Relaxed structures: P63mc BeO(10-10) on F-43m NbFeSb(100)

6 cells of BeO(10-10) on 4 of NbFeSb(100), with [0001] along [01-1]; the film is strained by +3.6% and −4.3% in the plane and +0.0% along its normal. The learned potential PET-MAD placed the film on the substrate, for up to three pairs of terminations. DFT then relaxed up to 6 Å on each side of the interface, with the rest of the substrate held and the rest of the film rigid, and the same atoms of each slab alone.

The interface (84 Be, 32 Fe, 32 Nb, 84 O and 32 Sb atoms), relaxed in r2SCAN+rVV10:
264
Lattice="0 8.3583 0 -8.3583 0 0 0 0 53.76" pbc="T T F"
Fe -6.27 4.177 7.25
Fe -2.091 8.356 7.25
Sb -8.136 0.003 8.251
Sb -4.406 0.002 8.25
Sb -3.957 4.183 8.251
Sb -0.227 4.181 8.25
Nb -2.094 1.888 8.571
Nb -6.269 2.289 8.568
Nb -6.273 6.068 8.571
Nb -2.09 6.468 8.568
Fe -4.179 2.089 9.93
Fe -0.003 2.09 9.929
Fe -4.182 6.269 9.929
Fe 0 6.269 9.93
Nb -8.353 0 11.342
Nb -4.186 0 11.343
Nb -4.173 4.179 11.342
Nb -0.007 4.179 11.343
Sb -6.27 2.095 11.428
Sb -2.089 2.086 11.429
Sb -6.268 6.265 11.429
Sb -2.091 6.274 11.428
Fe -6.269 0 12.867
Fe -2.09 0 12.867
Fe -6.269 4.179 12.867
Fe -2.09 4.179 12.867
Sb -4.179 0 14.344
Sb 0 0 14.344
Nb -6.269 2.09 14.344
Nb -2.09 2.09 14.344
Sb -4.179 4.179 14.344
Sb 0 4.179 14.344
Nb -6.269 6.269 14.344
Nb -2.09 6.269 14.344
Fe -4.179 2.09 15.822
Fe 0 2.09 15.822
Fe -4.179 6.269 15.822
Fe 0 6.269 15.822
Nb -4.179 0 17.3
Nb 0 0 17.3
Sb -6.269 2.09 17.3
Sb -2.09 2.09 17.3
Nb -4.179 4.179 17.3
Nb 0 4.179 17.3
Sb -6.269 6.269 17.3
Sb -2.09 6.269 17.3
Fe -6.269 0 18.777
Fe -2.09 0 18.777
Fe -6.269 4.179 18.777
Fe -2.09 4.179 18.777
Sb -4.179 0 20.255
Sb 0 0 20.255
Nb -6.269 2.09 20.255
Nb -2.09 2.09 20.255
Sb -4.179 4.179 20.255
Sb 0 4.179 20.255
Nb -6.269 6.269 20.255
Nb -2.09 6.269 20.255
Fe -4.179 2.09 21.732
Fe 0 2.09 21.732
Fe -4.179 6.269 21.732
Fe 0 6.269 21.732
Nb -4.179 0 23.21
Nb 0 0 23.21
Sb -6.269 2.09 23.21
Sb -2.09 2.09 23.21
Nb -4.179 4.179 23.21
Nb 0 4.179 23.21
Sb -6.269 6.269 23.21
Sb -2.09 6.269 23.21
Fe -6.269 0 24.687
Fe -2.09 0 24.687
Fe -6.269 4.179 24.687
Fe -2.09 4.179 24.687
Sb -4.176 0.009 26.141
Sb -4.183 4.188 26.141
Sb 0 0.008 26.156
Nb -6.264 2.099 26.174
Nb -2.102 2.094 26.18
Sb 0 4.187 26.156
Nb -6.258 6.273 26.179
Nb -2.095 6.278 26.174
Fe -4.184 2.101 27.589
Fe -4.178 6.281 27.589
Fe -0.015 2.101 27.652
Fe -8.347 6.279 27.652
Nb -8.258 0 29.092
Nb -4.238 0.035 29.072
Nb -4.126 4.214 29.071
Nb -0.105 4.179 29.091
Sb -2.098 1.968 29.176
Sb -6.279 2.257 29.158
Sb -6.265 6.147 29.176
Sb -2.083 6.437 29.158
Fe -6.038 0.054 30.257
Fe -2.33 4.234 30.258
O -0.022 4.178 31.847
O -0.001 8.357 31.847
Be -5.593 1.535 31.996
Be -2.794 1.52 32.027
O -5.556 4.178 31.977
Be -5.588 5.699 32.026
Be -2.789 5.714 31.996
O -2.827 8.357 31.975
Be -0.003 1.503 32.111
O -2.784 4.163 32.118
Be -0.022 5.682 32.111
O -5.598 8.343 32.119
O -4.191 2.069 32.642
Be -6.955 3.692 32.574
O -4.191 6.248 32.641
Be -1.427 7.872 32.573
O -6.996 2.082 32.667
O -1.381 2.062 32.67
Be -4.218 3.677 32.678
Be -1.368 3.669 32.685
O -7.002 6.241 32.669
O -1.387 6.261 32.667
Be -7.014 7.848 32.684
Be -4.164 7.856 32.678
Be -4.191 1.58 34.244
O -6.987 4.156 34.242
Be -4.19 5.76 34.244
O -1.395 8.333 34.242
Be -6.977 1.593 34.262
Be -1.405 1.572 34.269
O -4.196 4.157 34.282
O -1.379 4.16 34.265
Be -6.978 5.753 34.269
Be -1.406 5.771 34.263
O -7.003 8.341 34.265
O -4.188 8.336 34.281
O -5.586 2.064 34.995
O -2.795 2.067 34.994
O -0.013 2.067 35.005
Be -5.59 3.682 35.003
Be -2.797 3.682 35.008
Be -0.002 3.68 35.012
O -5.587 6.245 34.994
O -2.796 6.245 34.996
O -0.013 6.246 35.005
Be -5.587 7.86 35.008
Be -2.794 7.862 35.003
Be -0.022 7.859 35.011
Be -5.585 1.585 36.567
Be -2.798 1.585 36.567
Be -0.012 1.585 36.567
O -5.585 4.154 36.58
O -2.798 4.154 36.58
O -0.012 4.154 36.58
Be -5.585 5.765 36.567
Be -2.798 5.765 36.567
Be -0.012 5.765 36.567
O -5.585 8.333 36.58
O -2.798 8.333 36.58
O -0.012 8.333 36.58
O -6.978 2.065 37.327
O -4.191 2.065 37.327
O -1.405 2.065 37.327
Be -6.978 3.675 37.341
Be -4.192 3.675 37.341
Be -1.405 3.675 37.341
O -6.978 6.244 37.327
O -4.191 6.244 37.327
O -1.405 6.244 37.327
Be -6.978 7.854 37.341
Be -4.192 7.854 37.341
Be -1.405 7.854 37.341
Be -6.978 1.585 38.895
Be -4.191 1.585 38.895
Be -1.405 1.585 38.895
O -6.978 4.154 38.908
O -4.191 4.154 38.908
O -1.405 4.154 38.908
Be -6.978 5.765 38.895
Be -4.191 5.765 38.895
Be -1.405 5.765 38.895
O -6.978 8.333 38.908
O -4.191 8.333 38.908
O -1.405 8.333 38.908
O -5.585 2.065 39.655
O -2.798 2.065 39.655
O -0.012 2.065 39.655
Be -5.585 3.675 39.669
Be -2.799 3.675 39.669
Be -0.012 3.675 39.669
O -5.585 6.244 39.655
O -2.798 6.244 39.655
O -0.012 6.244 39.655
Be -5.585 7.854 39.669
Be -2.799 7.854 39.669
Be -0.012 7.854 39.669
Be -5.585 1.585 41.223
Be -2.798 1.585 41.223
Be -0.012 1.585 41.223
O -5.585 4.154 41.236
O -2.798 4.154 41.236
O -0.012 4.154 41.236
Be -5.585 5.765 41.223
Be -2.798 5.765 41.223
Be -0.012 5.765 41.223
O -5.585 8.333 41.236
O -2.798 8.333 41.236
O -0.012 8.333 41.236
O -6.978 2.065 41.984
O -4.191 2.065 41.984
O -1.405 2.065 41.984
Be -6.978 3.675 41.997
Be -4.192 3.675 41.997
Be -1.405 3.675 41.997
O -6.978 6.244 41.984
O -4.191 6.244 41.984
O -1.405 6.244 41.984
Be -6.978 7.854 41.997
Be -4.192 7.854 41.997
Be -1.405 7.854 41.997
Be -6.978 1.595 43.559
Be -4.191 1.595 43.559
Be -1.405 1.595 43.559
O -6.978 4.159 43.562
O -4.191 4.159 43.562
O -1.405 4.159 43.562
Be -6.978 5.774 43.559
Be -4.191 5.774 43.559
Be -1.405 5.774 43.559
O -6.978 8.338 43.562
O -4.191 8.338 43.562
O -1.405 8.338 43.562
O -5.585 2.069 44.297
O -2.799 2.069 44.297
O -0.013 2.069 44.297
Be -5.585 3.666 44.276
Be -2.798 3.666 44.276
Be -0.012 3.666 44.276
O -5.585 6.248 44.297
O -2.799 6.248 44.297
O -0.013 6.248 44.297
Be -5.585 7.845 44.276
Be -2.798 7.845 44.276
Be -0.012 7.845 44.276
O -5.585 4.158 45.896
O -2.799 4.158 45.896
O -0.013 4.158 45.896
O -5.585 8.338 45.896
O -2.799 8.338 45.896
O -0.013 8.338 45.896
Be -5.586 1.599 45.964
Be -2.8 1.599 45.964
Be -0.013 1.599 45.964
Be -5.586 5.779 45.964
Be -2.8 5.779 45.964
Be -0.013 5.779 45.964
Be -6.979 3.558 46.372
Be -4.192 3.558 46.372
Be -1.406 3.558 46.372
Be -6.979 7.737 46.372
Be -4.192 7.737 46.372
Be -1.406 7.737 46.372
O -6.979 2.08 46.595
O -4.193 2.08 46.595
O -1.407 2.08 46.595
O -6.979 6.26 46.595
O -4.193 6.26 46.595
O -1.407 6.26 46.595

The strained slab of P63mc BeO(10-10) alone (84 Be and 84 O atoms), relaxed in r2SCAN+rVV10:
168
Lattice="0 8.3583 0 -8.3583 0 0 0 0 28" pbc="T T F"
O -5.59 0.02 6.676
O -2.804 0.02 6.676
O -0.018 0.02 6.676
O -5.59 4.199 6.676
O -2.804 4.199 6.676
O -0.018 4.199 6.677
Be -5.59 1.496 6.894
Be -2.804 1.496 6.894
Be -0.018 1.496 6.894
Be -5.59 5.675 6.894
Be -2.804 5.675 6.894
Be -0.018 5.675 6.894
Be -6.983 3.717 7.302
Be -4.197 3.717 7.302
Be -1.411 3.717 7.302
Be -6.983 7.896 7.302
Be -4.197 7.896 7.302
Be -1.411 7.896 7.302
O -6.983 2.096 7.375
O -4.197 2.096 7.375
O -1.411 2.096 7.375
O -6.983 6.275 7.375
O -4.197 6.275 7.375
O -1.411 6.275 7.375
O -6.983 0.008 8.98
O -4.197 0.008 8.979
O -1.411 0.008 8.979
Be -6.983 1.606 8.999
Be -4.197 1.607 8.999
Be -1.411 1.606 8.999
O -6.983 4.187 8.979
O -4.197 4.187 8.98
O -1.411 4.187 8.98
Be -6.983 5.786 8.999
Be -4.197 5.786 8.999
Be -1.411 5.785 8.999
O -5.59 2.097 9.716
O -2.804 2.097 9.716
O -0.018 2.097 9.716
Be -5.59 3.716 9.718
Be -2.804 3.716 9.718
Be -0.018 3.716 9.718
O -5.59 6.276 9.716
O -2.804 6.276 9.716
O -0.018 6.276 9.716
Be -5.59 7.895 9.718
Be -2.804 7.895 9.718
Be -0.018 7.895 9.718
O -5.59 0.005 11.299
O -2.804 0.005 11.299
O -0.018 0.005 11.299
Be -5.59 1.616 11.285
Be -2.804 1.616 11.285
Be -0.018 1.616 11.285
O -5.59 4.184 11.299
O -2.804 4.184 11.299
O -0.018 4.184 11.299
Be -5.59 5.795 11.285
Be -2.804 5.795 11.285
Be -0.018 5.795 11.285
O -6.983 2.095 12.046
O -4.197 2.095 12.046
O -1.411 2.095 12.046
O -6.983 6.274 12.046
O -4.197 6.274 12.046
O -1.411 6.274 12.046
Be -6.983 3.705 12.059
Be -4.197 3.705 12.059
Be -1.411 3.705 12.059
Be -6.983 7.884 12.059
Be -4.197 7.884 12.059
Be -1.411 7.884 12.059
O -6.983 0.005 13.627
O -4.197 0.005 13.627
O -1.411 0.005 13.627
Be -6.983 1.616 13.613
Be -4.197 1.616 13.613
Be -1.411 1.616 13.613
O -6.983 4.184 13.627
O -4.197 4.184 13.627
O -1.411 4.184 13.627
Be -6.983 5.795 13.613
Be -4.197 5.795 13.613
Be -1.411 5.795 13.613
O -5.59 2.095 14.374
O -2.804 2.095 14.374
O -0.018 2.095 14.374
Be -5.59 3.705 14.387
Be -2.804 3.705 14.387
Be -0.018 3.705 14.387
O -5.59 6.274 14.374
O -2.804 6.274 14.374
O -0.018 6.274 14.374
Be -5.59 7.884 14.387
Be -2.804 7.884 14.387
Be -0.018 7.884 14.387
Be -5.59 1.616 15.941
Be -2.804 1.616 15.941
Be -0.018 1.616 15.941
Be -5.59 5.795 15.941
Be -2.804 5.795 15.941
Be -0.018 5.795 15.941
O -5.59 0.005 15.955
O -2.804 0.005 15.955
O -0.018 0.005 15.955
O -5.59 4.184 15.955
O -2.804 4.184 15.955
O -0.018 4.184 15.955
O -6.983 2.095 16.702
O -4.197 2.095 16.702
O -1.411 2.095 16.702
Be -6.983 3.705 16.715
Be -4.197 3.705 16.715
Be -1.411 3.705 16.715
O -6.983 6.274 16.702
O -4.197 6.274 16.702
O -1.411 6.274 16.702
Be -6.983 7.884 16.715
Be -4.197 7.884 16.715
Be -1.411 7.884 16.715
O -6.983 0.01 18.281
O -4.197 0.01 18.281
O -1.411 0.01 18.281
Be -6.983 1.625 18.277
Be -4.197 1.625 18.277
Be -1.411 1.625 18.277
O -6.983 4.189 18.281
O -4.197 4.189 18.281
O -1.411 4.189 18.281
Be -6.983 5.804 18.277
Be -4.197 5.804 18.277
Be -1.411 5.804 18.277
O -5.59 2.099 19.016
O -2.804 2.099 19.016
O -0.018 2.099 19.016
Be -5.59 3.696 18.994
Be -2.804 3.696 18.994
Be -0.018 3.696 18.994
O -5.59 6.278 19.016
O -2.804 6.278 19.016
O -0.018 6.278 19.016
Be -5.59 7.875 18.994
Be -2.804 7.875 18.994
Be -0.018 7.875 18.994
O -5.591 0.009 20.614
O -2.805 0.009 20.614
O -0.019 0.009 20.614
O -5.591 4.189 20.614
O -2.805 4.189 20.614
O -0.019 4.189 20.614
Be -5.591 1.63 20.682
Be -2.805 1.63 20.682
Be -0.019 1.63 20.682
Be -5.591 5.809 20.682
Be -2.805 5.809 20.682
Be -0.019 5.809 20.682
Be -6.984 3.589 21.09
Be -4.198 3.589 21.09
Be -1.412 3.589 21.09
Be -6.984 7.768 21.09
Be -4.198 7.768 21.09
Be -1.412 7.768 21.09
O -6.984 2.111 21.314
O -4.198 2.111 21.314
O -1.412 2.111 21.314
O -6.984 6.29 21.314
O -4.198 6.29 21.314
O -1.412 6.29 21.314
